Relaxed structures from a DFT study of Ru(tmm)(CO) adsorbed on Ru(10-11)

They can include metastable forms and reference structures, such as a clean host or a free molecule. Learned potentials proposed many of the starting structures, and made any amorphous part.

A slab (C5H6ORu57), relaxed in rev-vdW-DF2 with the first 28 atoms held:
69
Lattice="9.7555 0 0 -4.8777 9.4871 0 0 0 25" pbc="T T F"
Ru 3.493 0 6
Ru 8.371 1.355 6
Ru 3.493 2.711 6
Ru -1.385 4.066 6
Ru 3.493 5.421 6
Ru -1.385 6.777 6
Ru 3.493 8.132 6
Ru 0.866 0 6.343
Ru 5.743 1.355 6.343
Ru 0.866 2.711 6.343
Ru 5.744 4.066 6.343
Ru 0.866 5.421 6.343
Ru 5.744 6.777 6.343
Ru 0.866 8.132 6.343
Ru 7.241 0 8.058
Ru 2.363 1.355 8.058
Ru 7.241 2.711 8.058
Ru 2.363 4.066 8.058
Ru -2.515 5.421 8.058
Ru 2.363 6.777 8.058
Ru -2.515 8.132 8.058
Ru 4.614 0 8.401
Ru -0.264 1.355 8.401
Ru 4.614 2.711 8.401
Ru -0.264 4.066 8.401
Ru 4.614 5.421 8.401
Ru -0.264 6.777 8.401
Ru 4.614 8.132 8.401
Ru 6.113 1.365 10.083
Ru 6.101 4.083 10.149
Ru 1.253 5.421 10.118
Ru 1.217 8.137 10.101
Ru 1.225 0 10.184
Ru 1.222 2.698 10.151
Ru 6.109 6.796 10.187
Ru 3.498 1.371 10.458
Ru 8.344 2.702 10.492
Ru 3.473 4.073 10.478
Ru -1.388 5.418 10.46
Ru 3.47 6.791 10.49
Ru -1.404 8.138 10.495
Ru 3.445 9.485 10.529
Ru 5.008 0.151 12.137
Ru 0.169 1.363 12.148
Ru 5.047 2.716 12.112
Ru 0.14 4.065 12.116
Ru 5.032 5.426 12.139
Ru 0.134 6.65 12.147
Ru 4.963 8.13 12.193
Ru 2.359 2.71 12.417
Ru 7.225 4.096 12.423
Ru 2.376 5.37 12.419
Ru 7.281 1.41 12.524
Ru 2.383 0.031 12.553
Ru -2.497 6.745 12.556
Ru 2.302 8.115 12.577
Ru -0.417 8.171 13.918
C -2.488 8.118 14.16
C 3.563 8.02 14.357
H 4.591 8.447 14.38
C 7.639 0.916 14.58
C 2.512 8.961 14.68
H 8.678 1.199 14.808
H 3.529 7.028 14.816
H 6.922 1.539 15.133
C 1.242 8.463 15.238
O -2.964 8.142 15.272
H 1.334 7.478 15.721
H 0.743 9.201 15.893

A slab (C5H6ORu57), relaxed in rev-vdW-DF2 with the first 28 atoms held:
69
Lattice="9.7555 0 0 -4.8777 9.4871 0 0 0 25" pbc="T T F"
Ru 3.493 0 6
Ru 8.371 1.355 6
Ru 3.493 2.711 6
Ru -1.385 4.066 6
Ru 3.493 5.421 6
Ru -1.385 6.777 6
Ru 3.493 8.132 6
Ru 0.866 0 6.343
Ru 5.743 1.355 6.343
Ru 0.866 2.711 6.343
Ru 5.744 4.066 6.343
Ru 0.866 5.421 6.343
Ru 5.744 6.777 6.343
Ru 0.866 8.132 6.343
Ru 7.241 0 8.058
Ru 2.363 1.355 8.058
Ru 7.241 2.711 8.058
Ru 2.363 4.066 8.058
Ru -2.515 5.421 8.058
Ru 2.363 6.777 8.058
Ru -2.515 8.132 8.058
Ru 4.614 0 8.401
Ru -0.264 1.355 8.401
Ru 4.614 2.711 8.401
Ru -0.264 4.066 8.401
Ru 4.614 5.421 8.401
Ru -0.264 6.777 8.401
Ru 4.614 8.132 8.401
Ru 6.095 1.356 10.105
Ru 6.13 4.077 10.116
Ru 1.221 5.414 10.15
Ru 1.236 8.129 10.08
Ru 1.229 0.012 10.183
Ru 1.229 2.703 10.189
Ru 6.103 6.802 10.151
Ru 8.326 0.009 10.527
Ru 3.474 1.359 10.498
Ru 8.348 2.707 10.493
Ru 3.491 4.083 10.459
Ru -1.408 5.427 10.483
Ru 3.47 6.798 10.489
Ru -1.376 8.125 10.456
Ru 5.011 2.848 12.145
Ru 0.152 4.068 12.139
Ru 5.019 5.431 12.118
Ru 0.172 6.777 12.111
Ru 5.051 8.136 12.147
Ru 0.135 9.34 12.139
Ru 0.083 1.364 12.192
Ru 7.252 4.129 12.416
Ru 2.351 5.399 12.422
Ru -2.52 6.79 12.419
Ru 2.409 8.087 12.521
Ru 7.177 1.386 12.582
Ru 2.378 2.76 12.558
Ru -2.488 9.473 12.559
Ru 4.47 1.323 13.914
C 2.394 1.363 14.161
H -0.272 1.033 14.366
C 8.454 1.46 14.354
C 2.782 8.56 14.579
C 7.405 0.515 14.673
H 8.423 2.448 14.822
H 3.821 8.282 14.809
H 2.067 7.937 15.133
C 6.133 1.012 15.228
O 1.926 1.374 15.276
H 6.227 1.994 15.72
H 5.633 0.272 15.88

A slab (C5H6ORu57), relaxed in rev-vdW-DF2 with the first 28 atoms held:
69
Lattice="9.7555 0 0 -4.8777 9.4871 0 0 0 25" pbc="T T F"
Ru 3.493 0 6
Ru 8.371 1.355 6
Ru 3.493 2.711 6
Ru -1.385 4.066 6
Ru 3.493 5.421 6
Ru -1.385 6.777 6
Ru 3.493 8.132 6
Ru 0.866 0 6.343
Ru 5.743 1.355 6.343
Ru 0.866 2.711 6.343
Ru 5.744 4.066 6.343
Ru 0.866 5.421 6.343
Ru 5.744 6.777 6.343
Ru 0.866 8.132 6.343
Ru 7.241 0 8.058
Ru 2.363 1.355 8.058
Ru 7.241 2.711 8.058
Ru 2.363 4.066 8.058
Ru -2.515 5.421 8.058
Ru 2.363 6.777 8.058
Ru -2.515 8.132 8.058
Ru 4.614 0 8.401
Ru -0.264 1.355 8.401
Ru 4.614 2.711 8.401
Ru -0.264 4.066 8.401
Ru 4.614 5.421 8.401
Ru -0.264 6.777 8.401
Ru 4.614 8.132 8.401
Ru 1.219 -0.001 10.137
Ru 6.086 1.358 10.146
Ru 6.105 4.075 10.133
Ru 1.237 5.428 10.146
Ru 1.228 8.135 10.139
Ru 1.21 2.712 10.153
Ru 6.105 6.778 10.163
Ru 3.461 1.363 10.492
Ru -1.388 2.726 10.495
Ru 3.476 4.068 10.479
Ru -1.392 5.421 10.501
Ru 3.493 6.793 10.49
Ru -1.405 8.138 10.487
Ru 3.469 9.481 10.496
Ru 4.993 0.004 12.146
Ru 0.109 1.337 12.146
Ru 5.019 2.715 12.136
Ru 0.164 6.811 12.129
Ru 0.111 4.063 12.191
Ru 5.015 5.421 12.193
Ru 4.996 8.122 12.226
Ru 2.34 0.022 12.414
Ru 7.204 1.359 12.413
Ru 2.364 2.675 12.442
Ru 7.219 4.037 12.414
Ru 2.356 5.32 12.441
Ru -2.422 6.791 12.48
Ru 2.334 8.242 12.48
C 5.581 6.737 13.89
Ru 3.613 6.694 14.104
C 1.571 4.195 14.174
H 1.932 3.152 14.433
H 0.464 4.194 14.374
O -3.128 6.756 14.573
H 0.78 6.788 14.953
C 2.27 5.181 15.067
H 4.147 4.071 15.215
C 1.771 6.501 15.313
C 3.614 4.981 15.503
H 2.094 7.002 16.233
H 3.931 5.444 16.443

A slab (C5H6ORu57), relaxed in rev-vdW-DF2 with the first 28 atoms held:
69
Lattice="9.7555 0 0 -4.8777 9.4871 0 0 0 25" pbc="T T F"
Ru 3.493 0 6
Ru 8.371 1.355 6
Ru 3.493 2.711 6
Ru -1.385 4.066 6
Ru 3.493 5.421 6
Ru -1.385 6.777 6
Ru 3.493 8.132 6
Ru 0.866 0 6.343
Ru 5.743 1.355 6.343
Ru 0.866 2.711 6.343
Ru 5.744 4.066 6.343
Ru 0.866 5.421 6.343
Ru 5.744 6.777 6.343
Ru 0.866 8.132 6.343
Ru 7.241 0 8.058
Ru 2.363 1.355 8.058
Ru 7.241 2.711 8.058
Ru 2.363 4.066 8.058
Ru -2.515 5.421 8.058
Ru 2.363 6.777 8.058
Ru -2.515 8.132 8.058
Ru 4.614 0 8.401
Ru -0.264 1.355 8.401
Ru 4.614 2.711 8.401
Ru -0.264 4.066 8.401
Ru 4.614 5.421 8.401
Ru -0.264 6.777 8.401
Ru 4.614 8.132 8.401
Ru 1.216 0.009 10.142
Ru 6.114 1.368 10.132
Ru 1.233 5.428 10.128
Ru 1.208 2.711 10.153
Ru 6.093 4.076 10.157
Ru 6.113 6.793 10.155
Ru 1.23 8.133 10.16
Ru 3.495 1.371 10.46
Ru 8.337 2.715 10.497
Ru 3.467 4.073 10.489
Ru -1.405 5.434 10.499
Ru 3.483 6.773 10.466
Ru -1.394 8.136 10.494
Ru 3.463 9.485 10.497
Ru 0.112 1.379 12.145
Ru 5.005 2.718 12.135
Ru 0.133 4.077 12.138
Ru 5.014 5.43 12.143
Ru 5.017 8.115 12.14
Ru 4.922 0.017 12.163
Ru 0.129 6.746 12.181
Ru 2.334 2.73 12.421
Ru 7.215 4.068 12.429
Ru 2.353 5.423 12.413
Ru 2.318 0.066 12.525
Ru 7.223 1.338 12.469
Ru -2.49 6.735 12.498
Ru 2.395 8.148 12.474
Ru -0.808 8.351 14.109
C -2.732 9.051 14.438
C 2.256 9.16 14.391
H 7.228 0.799 14.508
H 3.206 8.762 14.795
H 1.464 6.557 14.883
C 1.083 8.688 15.194
C 0.77 7.301 15.277
O -3.37 8.995 15.438
H 5.019 1.149 15.519
C 4.938 0.073 15.685
H 0.125 6.945 16.091
H -0.508 9.261 16.572

A slab (C5H6ORu57), relaxed in rev-vdW-DF2 with the first 28 atoms held:
69
Lattice="9.7555 0 0 -4.8777 9.4871 0 0 0 25" pbc="T T F"
Ru 3.493 0 6
Ru 8.371 1.355 6
Ru 3.493 2.711 6
Ru -1.385 4.066 6
Ru 3.493 5.421 6
Ru -1.385 6.777 6
Ru 3.493 8.132 6
Ru 0.866 0 6.343
Ru 5.743 1.355 6.343
Ru 0.866 2.711 6.343
Ru 5.744 4.066 6.343
Ru 0.866 5.421 6.343
Ru 5.744 6.777 6.343
Ru 0.866 8.132 6.343
Ru 7.241 0 8.058
Ru 2.363 1.355 8.058
Ru 7.241 2.711 8.058
Ru 2.363 4.066 8.058
Ru -2.515 5.421 8.058
Ru 2.363 6.777 8.058
Ru -2.515 8.132 8.058
Ru 4.614 0 8.401
Ru -0.264 1.355 8.401
Ru 4.614 2.711 8.401
Ru -0.264 4.066 8.401
Ru 4.614 5.421 8.401
Ru -0.264 6.777 8.401
Ru 4.614 8.132 8.401
Ru 1.245 2.716 10.131
Ru 1.242 8.135 10.131
Ru 1.211 0 10.156
Ru 6.093 1.366 10.154
Ru 6.113 4.072 10.159
Ru 1.237 5.424 10.154
Ru 6.111 6.778 10.16
Ru 8.335 0.002 10.496
Ru 3.461 1.364 10.493
Ru -1.383 2.703 10.459
Ru 3.467 4.069 10.474
Ru -1.391 5.425 10.495
Ru 3.467 6.783 10.474
Ru -1.386 8.148 10.457
Ru 0.135 1.374 12.124
Ru 5.019 2.7 12.125
Ru 5.006 5.425 12.118
Ru 5.015 8.15 12.127
Ru 0.131 9.48 12.124
Ru 0.078 4.016 12.179
Ru 0.076 6.839 12.18
Ru 2.341 0.005 12.423
Ru 7.218 1.357 12.425
Ru 2.358 2.699 12.459
Ru 7.215 4.013 12.517
Ru -2.545 6.842 12.516
Ru 2.353 8.157 12.46
Ru 2.394 5.428 12.591
Ru -0.763 5.427 13.991
C 6.935 5.42 14.075
C 2.86 4.221 14.389
C 2.837 6.659 14.388
H 3.937 4.207 14.593
H 3.913 6.689 14.592
H 2.352 3.269 14.671
C 2.134 5.433 14.734
H 2.312 7.6 14.675
O 6.323 5.43 15.125
C 0.801 5.42 15.363
H 0.621 4.507 15.958
H 0.608 6.323 15.969
